Relaxed structures from a DFT study of these cases, among others:
- the reaction AlCl* + F* + HCl(g) → AlCl2* + HF(g) at a top Al atom (originally bonded to 5 F) on α-AlF3(11-20)
- the reaction AlCl2* + F* → Al vacancy + AlFCl2(g) at a top Al atom (originally bonded to 5 F) on α-AlF3(11-20)
- the reaction Al* + 3 F* → Al vacancy + AlF3(g) at a top Al atom (originally bonded to 5 F) on α-AlF3(11-20)
- the reaction Al* + 3 F* + 2 HCl(g) → Al vacancy + AlFCl2(g) + 2 HF(g) at a top Al atom (originally bonded to 5 F) on α-AlF3(11-20)
- the vacancy left by removing a top Al atom (originally bonded to 5 F) and 3 F on α-AlF3(11-20)
- the etch reaction AlF3(s) + 2 HCl(g) → AlFCl2(g) + 2 HF(g) of bulk AlF3 (R-3c)
- gaseous AlFCl2
- the reaction AlCl* + F* + SiCl4(g) → AlCl2* + SiFCl3(g) at a top Al atom (originally bonded to 5 F) on α-AlF3(11-20)

They can include metastable forms and reference structures, such as a clean host or a free molecule. Learned potentials proposed many of the starting structures, and made any amorphous part.

A slab (Al32Cl2F94), relaxed in r2SCAN+rVV10 with the first 20 atoms held:
128
Lattice="11.8504 0 0 4.3882 11.694 0 0 0 30" pbc="T T F"
F 0.965 1.328 6.005
F 8.915 1.521 6.021
F 5.028 4.251 6.005
F 12.96 4.435 6.013
F 9.062 7.156 6.022
F 5.164 7.356 6.008
F 13.143 10.1 6.006
F 9.213 10.267 6
F 6.961 2.878 6.901
F 11.018 5.801 6.902
F 15.077 8.724 6.902
F 7.287 11.648 6.902
Al 1.901 1.391 7.354
Al 7.961 1.445 7.357
Al 5.964 4.315 7.354
Al 12.016 4.366 7.356
Al 10.017 7.234 7.358
Al 4.225 7.288 7.354
Al 8.283 10.21 7.353
Al 14.081 10.161 7.354
F 12.88 2.877 7.975
F 5.092 5.801 7.971
F 9.155 8.725 7.972
F 13.212 11.648 7.973
F 6.497 0.764 8.135
F 3.368 2.078 8.109
F 10.55 3.686 8.132
F 7.425 4.99 8.142
F 2.762 6.62 8.139
F 11.479 7.915 8.14
F 6.822 9.53 8.134
F 15.54 10.833 8.137
F 1.307 0.495 8.749
F 5.376 3.419 8.746
F 8.536 2.332 8.767
F 12.601 5.262 8.755
F 9.438 6.349 8.768
F 4.813 8.174 8.76
F 13.49 9.273 8.759
F 8.875 11.098 8.756
F 10.843 1.409 9.237
F 3.064 4.35 9.223
F 7.121 7.257 9.241
F 11.183 10.19 9.246
Al 3.947 2.855 9.65
Al 9.964 2.902 9.668
Al 8.016 5.776 9.677
Al 14.025 5.832 9.666
Al 6.237 8.746 9.668
Al 12.07 8.701 9.67
Al 16.125 11.616 9.669
Al 10.294 11.681 9.668
F 4.922 1.418 10.114
F 8.991 4.34 10.131
F 13.048 7.268 10.126
F 5.26 10.18 10.122
F 2.53 2.224 10.531
F 7.298 0.612 10.602
F 11.368 3.532 10.572
F 6.612 5.166 10.595
F 3.564 6.459 10.607
F 10.677 8.076 10.602
F 7.66 9.339 10.577
F 14.726 10.986 10.596
F 0.511 0.76 11.138
F 4.585 3.704 11.114
F 13.396 4.991 11.143
F 9.346 2.065 11.161
F 8.648 6.616 11.166
F 5.6 7.92 11.16
F 12.688 9.54 11.16
F 9.675 10.845 11.158
F 7.266 11.604 11.53
F 6.982 2.9 11.596
F 11.034 5.803 11.63
F 15.055 8.718 11.654
Al 1.946 1.37 12.028
Al 8.266 10.211 12.049
Al 7.932 1.46 12.077
Al 5.972 4.311 12.063
Al 12.007 4.347 12.058
Al 10.055 7.236 12.084
Al 4.205 7.296 12.085
Al 14.081 10.165 12.086
F 12.882 2.846 12.462
F 5.09 5.806 12.502
F 9.182 8.741 12.514
F 13.193 11.657 12.506
F 3.44 1.881 12.844
F 6.489 0.957 13.022
F 10.591 3.793 12.986
F 7.376 4.885 13.015
F 11.493 7.798 13.023
F 6.855 9.628 12.966
F 15.49 10.729 13.015
F 2.8 6.72 13.054
F 3.004 4.241 13.358
F 1.358 0.557 13.535
F 5.361 3.492 13.542
F 8.544 2.224 13.613
F 12.603 5.133 13.6
F 9.462 6.455 13.607
F 4.804 8.076 13.617
F 13.452 9.38 13.618
F 8.807 11.044 13.586
F 11.167 10.301 13.716
F 10.891 1.432 13.775
F 7.128 7.262 13.775
Al 3.829 2.872 14.293
Al 2.323 5.59 14.316
Al 5.835 0.062 14.387
Al 10.003 2.906 14.39
Al 8.006 5.783 14.395
Al 6.275 8.759 14.38
Al 11.929 8.821 14.381
Al 16.148 11.64 14.378
F 8.997 4.34 14.83
F 5.28 10.193 14.831
F 4.843 1.496 14.895
F 2.46 2.518 15.181
Cl 13.218 7.206 15.565
F 10.786 8.678 15.562
F 7.201 8.828 15.736
F 15.223 11.576 15.739
F 6.699 0.004 15.785
F 10.889 2.961 15.772
Cl 3.853 5.043 15.783
F 7.146 5.772 15.796

A slab (Al32Cl2F94), relaxed in r2SCAN+rVV10 with the first 20 atoms held:
128
Lattice="11.8504 0 0 4.3882 11.694 0 0 0 30" pbc="T T F"
F 0.965 1.328 6.005
F 8.915 1.521 6.021
F 5.028 4.251 6.005
F 12.96 4.435 6.013
F 9.062 7.156 6.022
F 5.164 7.356 6.008
F 13.143 10.1 6.006
F 9.213 10.267 6
F 6.961 2.878 6.901
F 11.018 5.801 6.902
F 15.077 8.724 6.902
F 7.287 11.648 6.902
Al 1.901 1.391 7.354
Al 7.961 1.445 7.357
Al 5.964 4.315 7.354
Al 12.016 4.366 7.356
Al 10.017 7.234 7.358
Al 4.225 7.288 7.354
Al 8.283 10.21 7.353
Al 14.081 10.161 7.354
F 12.88 2.877 7.974
F 5.092 5.801 7.971
F 9.155 8.725 7.972
F 13.212 11.648 7.973
F 6.497 0.764 8.134
F 3.368 2.077 8.109
F 10.55 3.686 8.132
F 7.425 4.99 8.142
F 2.763 6.619 8.139
F 11.48 7.915 8.14
F 6.823 9.53 8.134
F 15.541 10.833 8.137
F 1.307 0.495 8.749
F 5.375 3.419 8.746
F 8.537 2.332 8.766
F 12.601 5.261 8.756
F 9.438 6.349 8.767
F 4.813 8.174 8.76
F 13.49 9.273 8.758
F 8.875 11.099 8.756
F 10.844 1.409 9.236
F 3.064 4.35 9.224
F 7.122 7.257 9.241
F 11.182 10.19 9.245
Al 3.947 2.855 9.65
Al 9.965 2.902 9.668
Al 8.016 5.775 9.677
Al 14.025 5.832 9.667
Al 6.238 8.746 9.668
Al 12.069 8.7 9.67
Al 16.126 11.616 9.668
Al 10.294 11.681 9.667
F 4.922 1.418 10.114
F 8.991 4.34 10.131
F 13.048 7.267 10.126
F 5.26 10.18 10.122
F 2.53 2.224 10.532
F 7.299 0.612 10.6
F 11.369 3.532 10.573
F 6.612 5.167 10.595
F 3.564 6.458 10.607
F 10.677 8.075 10.602
F 7.66 9.339 10.576
F 14.726 10.985 10.595
F 0.51 0.76 11.138
F 4.585 3.704 11.114
F 13.397 4.991 11.144
F 9.346 2.065 11.16
F 8.648 6.616 11.166
F 5.6 7.92 11.16
F 12.688 9.54 11.16
F 9.675 10.844 11.158
F 7.265 11.604 11.53
F 6.982 2.9 11.594
F 11.035 5.803 11.631
F 15.056 8.717 11.654
Al 1.945 1.369 12.028
Al 8.266 10.211 12.049
Al 7.932 1.46 12.076
Al 5.972 4.311 12.063
Al 12.007 4.348 12.059
Al 10.055 7.235 12.085
Al 4.206 7.295 12.085
Al 14.082 10.165 12.085
F 12.882 2.846 12.463
F 5.09 5.806 12.502
F 9.181 8.74 12.514
F 13.193 11.658 12.504
F 3.439 1.881 12.844
F 6.488 0.958 13.017
F 10.59 3.793 12.985
F 7.377 4.883 13.014
F 11.492 7.798 13.024
F 6.855 9.627 12.966
F 15.492 10.729 13.013
F 2.799 6.719 13.054
F 3.003 4.241 13.364
F 1.357 0.556 13.535
F 5.36 3.492 13.542
F 8.544 2.223 13.61
F 12.602 5.135 13.603
F 9.462 6.453 13.608
F 4.804 8.075 13.618
F 13.451 9.383 13.617
F 8.807 11.045 13.585
F 11.163 10.3 13.707
F 10.892 1.431 13.775
F 7.127 7.259 13.772
Al 3.829 2.869 14.294
Al 2.322 5.593 14.319
Al 5.838 0.061 14.384
Al 10.004 2.905 14.389
Al 8.005 5.781 14.395
Al 6.276 8.756 14.379
Al 11.928 8.824 14.38
Al 16.148 11.637 14.378
F 8.995 4.336 14.83
F 5.283 10.192 14.832
F 4.846 1.494 14.894
F 2.465 2.514 15.186
Cl 13.219 7.217 15.563
F 10.786 8.689 15.564
F 7.2 8.818 15.736
F 15.221 11.572 15.737
F 6.717 0.009 15.772
F 10.894 2.962 15.769
Cl 3.85 5.05 15.786
F 7.145 5.768 15.796

A slab (Al32Cl2F94), relaxed in r2SCAN+rVV10 with the first 20 atoms held:
128
Lattice="11.8504 0 0 4.3882 11.694 0 0 0 30" pbc="T T F"
F 0.965 1.328 6.005
F 8.915 1.521 6.021
F 5.028 4.251 6.005
F 12.96 4.435 6.013
F 9.062 7.156 6.022
F 5.164 7.356 6.008
F 13.143 10.1 6.006
F 9.213 10.267 6
F 6.961 2.878 6.901
F 11.018 5.801 6.902
F 15.077 8.724 6.902
F 7.287 11.648 6.902
Al 1.901 1.391 7.354
Al 7.961 1.445 7.357
Al 5.964 4.315 7.354
Al 12.016 4.366 7.356
Al 10.017 7.234 7.358
Al 4.225 7.288 7.354
Al 8.283 10.21 7.353
Al 14.081 10.161 7.354
F 12.88 2.877 7.972
F 5.094 5.801 7.971
F 9.156 8.726 7.973
F 13.212 11.648 7.976
F 6.491 0.759 8.12
F 3.36 2.071 8.14
F 10.544 3.685 8.114
F 7.424 4.993 8.145
F 2.765 6.603 8.15
F 11.483 7.909 8.133
F 6.824 9.534 8.133
F 15.553 10.845 8.11
F 13.491 9.265 8.75
F 1.324 0.5 8.756
F 8.534 2.337 8.758
F 5.363 3.431 8.757
F 12.593 5.249 8.773
F 9.444 6.348 8.767
F 4.821 8.177 8.754
F 8.865 11.103 8.755
F 10.861 1.42 9.219
F 7.141 7.271 9.244
F 11.17 10.177 9.223
F 3.037 4.327 9.273
Al 3.952 2.848 9.678
Al 9.964 2.903 9.652
Al 8.023 5.782 9.681
Al 14.01 5.821 9.691
Al 12.067 8.696 9.66
Al 6.243 8.755 9.667
Al 16.136 11.625 9.65
Al 10.292 11.67 9.657
F 4.936 1.415 10.121
F 8.998 4.341 10.126
F 13.046 7.263 10.129
F 5.258 10.188 10.116
F 11.381 3.531 10.54
F 14.714 11 10.524
F 7.312 0.602 10.556
F 2.559 2.214 10.601
F 6.617 5.16 10.589
F 3.577 6.428 10.586
F 10.683 8.065 10.598
F 7.639 9.386 10.596
F 0.526 0.761 11.142
F 9.338 2.056 11.128
F 5.615 7.91 11.139
F 12.686 9.551 11.129
F 4.586 3.688 11.161
F 13.365 5.011 11.219
F 8.658 6.621 11.169
F 9.674 10.837 11.15
F 15.063 8.71 11.547
F 6.969 2.884 11.603
F 11.007 5.787 11.651
F 7.31 11.66 11.652
Al 7.93 1.434 12.041
Al 4.204 7.297 12.044
Al 14.112 10.167 12.01
Al 1.919 1.384 12.085
Al 5.993 4.322 12.071
Al 11.939 4.321 12.063
Al 10.07 7.25 12.098
Al 8.28 10.214 12.084
F 12.861 2.866 12.478
F 5.099 5.812 12.493
F 9.189 8.739 12.509
F 13.233 11.656 12.455
F 6.508 0.845 12.95
F 10.469 3.678 12.87
F 15.574 10.724 12.87
F 3.299 2.029 13.027
F 7.407 4.9 12.995
F 2.787 6.728 12.984
F 11.529 7.797 13.009
F 6.87 9.63 13.007
F 4.784 8.125 13.544
F 13.543 9.426 13.539
F 1.323 0.595 13.607
F 8.477 2.181 13.602
F 5.43 3.52 13.597
F 9.454 6.498 13.621
F 8.876 10.99 13.617
F 10.87 1.404 13.72
F 7.087 7.245 13.807
F 11.224 10.195 13.802
F 3.179 4.448 13.881
Cl 12.314 5.046 14.29
Al 16.065 11.582 14.324
Al 9.937 2.844 14.359
Al 3.97 2.886 14.415
Al 8.018 5.784 14.398
Al 6.232 8.746 14.398
Al 12.131 8.726 14.393
Al 10.333 11.681 14.384
Al 2.461 6.004 14.566
F 4.942 1.424 14.822
F 9.039 4.343 14.78
F 5.237 10.193 14.833
F 13.349 7.508 14.96
F 14.968 11.386 15.537
F 11.126 8.522 15.68
F 6.852 0.055 15.753
F 10.662 2.711 15.827
F 3.079 2.844 15.797
F 7.199 5.725 15.818
F 7.147 8.821 15.76
Cl 3.927 6.235 16.047
